Relaxed surfaces of WIr2 (Pnma)

Miller indices refer to the conventional cell with roughly a = 4.8 Å, b = 4.4 Å, c = 8.4 Å. A slab's termination, or an adsorbate's site, needn't be the most stable one. Unless it was free, the lattice is the bulk crystal's, which may come from another functional.

A (010) slab (16 Ir and 8 W atoms), relaxed in RPBE:
24
Lattice="4.8506 0 0 0 8.4283 0 0 0 21.3788" pbc="T T F"
Ir 4.092 1.484 7.407
Ir 1.667 2.73 7.407
Ir 4.014 4.308 7.376
Ir 1.589 8.334 7.376
W 1.627 5.516 7.494
W 4.052 7.126 7.494
W 0.828 1.314 9.529
W 3.253 2.9 9.529
Ir 3.237 0.068 9.586
Ir 0.812 4.146 9.586
Ir 3.193 5.669 9.601
Ir 0.767 6.974 9.601
Ir 4.083 1.454 11.778
Ir 1.658 2.76 11.778
Ir 4.039 4.282 11.793
W 1.598 5.528 11.85
W 4.023 7.114 11.85
Ir 1.614 8.36 11.793
W 0.798 1.302 13.885
W 3.224 2.912 13.885
Ir 3.262 0.094 14.003
Ir 0.837 4.12 14.003
Ir 3.184 5.698 13.972
Ir 0.759 6.944 13.972

A (010) slab with H added as an adsorbate (1 H, 32 Ir and 16 W atoms), relaxed in RPBE with the first 24 atoms held:
49
Lattice="-9.7012 0 0 -4.8506 -8.4283 0 0 0 21.3788" pbc="T T F"
Ir -10.538 -4.12 6.126
Ir -5.687 -4.12 6.126
Ir -8.113 -0.094 6.126
Ir -3.262 -0.094 6.126
Ir -10.46 -6.944 6.157
Ir -5.609 -6.944 6.157
Ir -12.885 -5.698 6.157
Ir -8.035 -5.698 6.157
W -8.074 -2.912 6.244
W -3.224 -2.912 6.244
W -5.649 -1.302 6.244
W -0.798 -1.302 6.244
Ir -11.315 -8.36 8.336
Ir -6.464 -8.36 8.336
W -13.724 -7.114 8.279
W -8.874 -7.114 8.279
W -11.299 -5.528 8.279
W -6.448 -5.528 8.279
Ir -8.89 -4.282 8.336
Ir -4.039 -4.282 8.336
Ir -6.509 -2.76 8.351
Ir -1.658 -2.76 8.351
Ir -8.934 -1.454 8.351
Ir -4.083 -1.454 8.351
Ir -10.468 -6.976 10.528
Ir -5.62 -6.974 10.535
Ir -12.895 -5.668 10.53
Ir -8.045 -5.665 10.522
Ir -10.511 -4.15 10.54
Ir -8.089 -0.068 10.536
Ir -3.238 -0.064 10.537
Ir -5.665 -4.151 10.556
W -8.106 -2.898 10.597
W -3.258 -2.895 10.594
W -5.683 -1.312 10.594
W -0.829 -1.317 10.594
W -8.896 -7.133 12.631
W -11.314 -5.519 12.631
Ir -6.453 -8.367 12.743
Ir -11.304 -8.326 12.746
W -13.759 -7.132 12.655
W -6.505 -5.516 12.663
Ir -3.986 -4.297 12.749
Ir -6.532 -2.715 12.714
Ir -1.67 -2.721 12.712
Ir -8.947 -1.481 12.718
Ir -4.098 -1.462 12.715
Ir -8.855 -4.304 12.752
H -4.875 -5.69 13.778

A (010) slab with H added as an adsorbate (1 H, 32 Ir and 16 W atoms), relaxed in RPBE with the first 24 atoms held:
49
Lattice="-9.7012 0 0 -4.8506 -8.4283 0 0 0 21.3788" pbc="T T F"
Ir -10.538 -4.12 6.126
Ir -5.687 -4.12 6.126
Ir -8.113 -0.094 6.126
Ir -3.262 -0.094 6.126
Ir -10.46 -6.944 6.157
Ir -5.609 -6.944 6.157
Ir -12.885 -5.698 6.157
Ir -8.035 -5.698 6.157
W -8.074 -2.912 6.244
W -3.224 -2.912 6.244
W -5.649 -1.302 6.244
W -0.798 -1.302 6.244
Ir -11.315 -8.36 8.336
Ir -6.464 -8.36 8.336
W -13.724 -7.114 8.279
W -8.874 -7.114 8.279
W -11.299 -5.528 8.279
W -6.448 -5.528 8.279
Ir -8.89 -4.282 8.336
Ir -4.039 -4.282 8.336
Ir -6.509 -2.76 8.351
Ir -1.658 -2.76 8.351
Ir -8.934 -1.454 8.351
Ir -4.083 -1.454 8.351
Ir -10.472 -6.975 10.528
Ir -5.614 -6.973 10.528
Ir -12.897 -5.661 10.534
Ir -8.042 -5.668 10.529
Ir -5.666 -4.152 10.54
Ir -10.514 -4.148 10.539
Ir -8.09 -0.068 10.54
Ir -3.237 -0.062 10.537
W -8.109 -2.898 10.594
W -3.259 -2.894 10.593
W -5.681 -1.313 10.593
W -0.831 -1.317 10.6
W -8.906 -7.135 12.632
W -6.483 -5.517 12.634
Ir -11.285 -8.36 12.738
Ir -6.435 -8.337 12.75
W -13.752 -7.145 12.659
W -11.314 -5.535 12.656
Ir -8.881 -4.315 12.742
Ir -6.516 -2.733 12.708
Ir -1.666 -2.717 12.714
Ir -8.941 -1.483 12.72
Ir -4.088 -1.479 12.714
Ir -4.054 -4.281 12.755
H -12.922 -5.75 13.796

A (010) slab with H added as an adsorbate (1 H, 32 Ir and 16 W atoms), relaxed in RPBE with the first 24 atoms held:
49
Lattice="-9.7012 0 0 -4.8506 -8.4283 0 0 0 21.3788" pbc="T T F"
Ir -10.538 -4.12 6.126
Ir -5.687 -4.12 6.126
Ir -8.113 -0.094 6.126
Ir -3.262 -0.094 6.126
Ir -10.46 -6.944 6.157
Ir -5.609 -6.944 6.157
Ir -12.885 -5.698 6.157
Ir -8.035 -5.698 6.157
W -8.074 -2.912 6.244
W -3.224 -2.912 6.244
W -5.649 -1.302 6.244
W -0.798 -1.302 6.244
Ir -11.315 -8.36 8.336
Ir -6.464 -8.36 8.336
W -13.724 -7.114 8.279
W -8.874 -7.114 8.279
W -11.299 -5.528 8.279
W -6.448 -5.528 8.279
Ir -8.89 -4.282 8.336
Ir -4.039 -4.282 8.336
Ir -6.509 -2.76 8.351
Ir -1.658 -2.76 8.351
Ir -8.934 -1.454 8.351
Ir -4.083 -1.454 8.351
Ir -10.463 -6.975 10.527
Ir -5.618 -6.968 10.523
Ir -12.889 -5.663 10.514
Ir -8.042 -5.66 10.526
Ir -10.512 -4.146 10.546
Ir -8.09 -0.064 10.537
Ir -3.232 -0.071 10.544
Ir -5.656 -4.151 10.551
W -8.1 -2.899 10.598
W -3.261 -2.904 10.601
W -5.679 -1.309 10.591
W -0.827 -1.316 10.604
W -13.753 -7.124 12.626
W -8.907 -7.127 12.639
W -11.302 -5.514 12.635
W -6.488 -5.509 12.648
Ir -11.297 -8.33 12.747
Ir -6.518 -2.716 12.707
Ir -1.669 -2.694 12.706
Ir -8.938 -1.475 12.722
Ir -4.093 -1.436 12.717
Ir -6.432 -8.321 12.75
Ir -4.037 -4.392 12.846
Ir -8.862 -4.307 12.759
H -3.825 -4.154 14.426

A (010) slab with OH added as an adsorbate (1 H, 32 Ir, 1 O and 16 W atoms), relaxed in RPBE with the first 24 atoms held:
50
Lattice="-9.7012 0 0 -4.8506 -8.4283 0 0 0 21.3788" pbc="T T F"
Ir -10.538 -4.12 6.126
Ir -5.687 -4.12 6.126
Ir -8.113 -0.094 6.126
Ir -3.262 -0.094 6.126
Ir -10.46 -6.944 6.157
Ir -5.609 -6.944 6.157
Ir -12.885 -5.698 6.157
Ir -8.035 -5.698 6.157
W -8.074 -2.912 6.244
W -3.224 -2.912 6.244
W -5.649 -1.302 6.244
W -0.798 -1.302 6.244
Ir -11.315 -8.36 8.336
Ir -6.464 -8.36 8.336
W -13.724 -7.114 8.279
W -8.874 -7.114 8.279
W -11.299 -5.528 8.279
W -6.448 -5.528 8.279
Ir -8.89 -4.282 8.336
Ir -4.039 -4.282 8.336
Ir -6.509 -2.76 8.351
Ir -1.658 -2.76 8.351
Ir -8.934 -1.454 8.351
Ir -4.083 -1.454 8.351
Ir -10.477 -6.959 10.535
Ir -5.608 -6.973 10.538
Ir -8.043 -5.667 10.528
Ir -10.517 -4.152 10.54
Ir -5.674 -4.161 10.523
Ir -8.104 -0.056 10.55
Ir -3.238 -0.06 10.533
Ir -12.897 -5.663 10.555
W -8.115 -2.896 10.592
W -3.253 -2.893 10.58
W -5.679 -1.324 10.583
W -0.834 -1.316 10.598
W -8.898 -7.128 12.624
W -6.487 -5.522 12.627
Ir -11.26 -8.425 12.69
W -13.747 -7.144 12.719
W -11.318 -5.559 12.702
Ir -8.886 -4.325 12.744
Ir -4.082 -4.197 12.7
Ir -6.52 -2.749 12.709
Ir -1.67 -2.732 12.716
Ir -8.958 -1.493 12.717
Ir -4.078 -1.472 12.72
Ir -6.429 -8.34 12.751
O -12.557 -6.363 14.331
H -3.303 -5.673 14.861

A (010) slab with OH added as an adsorbate (1 H, 32 Ir, 1 O and 16 W atoms), relaxed in RPBE with the first 24 atoms held:
50
Lattice="-9.7012 0 0 -4.8506 -8.4283 0 0 0 21.3788" pbc="T T F"
Ir -10.538 -4.12 6.126
Ir -5.687 -4.12 6.126
Ir -8.113 -0.094 6.126
Ir -3.262 -0.094 6.126
Ir -10.46 -6.944 6.157
Ir -5.609 -6.944 6.157
Ir -12.885 -5.698 6.157
Ir -8.035 -5.698 6.157
W -8.074 -2.912 6.244
W -3.224 -2.912 6.244
W -5.649 -1.302 6.244
W -0.798 -1.302 6.244
Ir -11.315 -8.36 8.336
Ir -6.464 -8.36 8.336
W -13.724 -7.114 8.279
W -8.874 -7.114 8.279
W -11.299 -5.528 8.279
W -6.448 -5.528 8.279
Ir -8.89 -4.282 8.336
Ir -4.039 -4.282 8.336
Ir -6.509 -2.76 8.351
Ir -1.658 -2.76 8.351
Ir -8.934 -1.454 8.351
Ir -4.083 -1.454 8.351
Ir -10.475 -6.971 10.524
Ir -5.603 -6.98 10.538
Ir -12.903 -5.681 10.528
Ir -8.044 -5.668 10.524
Ir -10.513 -4.155 10.539
Ir -5.665 -4.152 10.531
Ir -3.24 -0.062 10.534
W -8.107 -2.898 10.596
W -3.259 -2.898 10.591
W -5.685 -1.315 10.597
W -0.829 -1.308 10.584
Ir -8.093 -0.056 10.554
W -8.91 -7.119 12.624
W -11.334 -5.502 12.617
W -6.472 -5.536 12.614
Ir -11.247 -8.377 12.735
Ir -6.49 -8.367 12.735
Ir -8.858 -4.317 12.75
Ir -4.021 -4.244 12.732
Ir -6.522 -2.736 12.715
Ir -1.664 -2.74 12.716
Ir -8.964 -1.516 12.701
Ir -4.08 -1.485 12.724
W -13.75 -7.111 12.824
O -13.669 -7.145 14.751
H -4.528 -7.771 15.243
